Relaxed structures: Mn3Fe8Si5

In Mn3Fe8Si5, a fraction x of the Fe atoms was replaced by Cr. Every composition used one cell of 16 atoms with 8 of these sites, and the atoms and the lattice relaxed.

Mn3Fe8Si5 (Pm-3m), spin-polarized, relaxed in TM (VASP):
{"group": "Pm-3m", "cell": {"a": 5.517}, "sites": [["Fe", "8g", 0.2459, 0.2459, 0.2459], ["Mn", "3c", 0, 0.5, 0.5], ["Si", "1a", 0, 0, 0], ["Si", "1b", 0.5, 0.5, 0.5], ["Si", "3d", 0, 0, 0.5]]}

Mn3Fe8Si5 (Pm-3m), spin-polarized, relaxed in HSE06 (our DFT code):
{"group": "Pm-3m", "cell": {"a": 5.526}, "sites": [["Fe", "8g", 0.2433, 0.2433, 0.2433], ["Mn", "3c", 0, 0.5, 0.5], ["Si", "1a", 0, 0, 0], ["Si", "1b", 0.5, 0.5, 0.5], ["Si", "3d", 0, 0, 0.5]]}

Mn3Cr3Fe5Si5 (R3m), spin-polarized, relaxed in r2SCAN (our DFT code) (doubtful):
{"group": "R3m", "cell": {"a": 8.017, "c": 9.839}, "sites": [["Cr", "9b", 0.167, 0.334, 0.0834], ["Fe", "3a", 0, 0, 0.2381], ["Fe", "3a", 0, 0, 0.7517], ["Fe", "9b", 0.173, 0.3459, 0.587], ["Mn", "9b", 0.0001, 0.5, 0.0001], ["Si", "3a", 0, 0, 0.5119], ["Si", "3a", 0, 0, 0.9933], ["Si", "9b", 0.0101, 0.505, 0.4979]]}

Mn3Cr3Fe5Si5 (R3m), spin-polarized, relaxed in TM (VASP) (doubtful):
{"group": "R3m", "cell": {"a": 7.911, "c": 9.693}, "sites": [["Cr", "9b", 0.167, 0.334, 0.0833], ["Fe", "3a", 0, 0, 0.2427], ["Fe", "3a", 0, 0, 0.7517], ["Fe", "9b", 0.1706, 0.3412, 0.5857], ["Mn", "9b", 0.0002, 0.5001, 0], ["Si", "3a", 0, 0, 0.5083], ["Si", "3a", 0, 0, 0.9955], ["Si", "9b", 0.0068, 0.5034, 0.4983]]}

Mn3Cr8Si5 (Pm-3m), spin-polarized, relaxed in HSE06 (our DFT code) (doubtful):
{"group": "Pm-3m", "cell": {"a": 5.79}, "sites": [["Cr", "8g", 0.2485, 0.2485, 0.2485], ["Mn", "3c", 0, 0.5, 0.5], ["Si", "1a", 0, 0, 0], ["Si", "1b", 0.5, 0.5, 0.5], ["Si", "3d", 0, 0, 0.5]]}
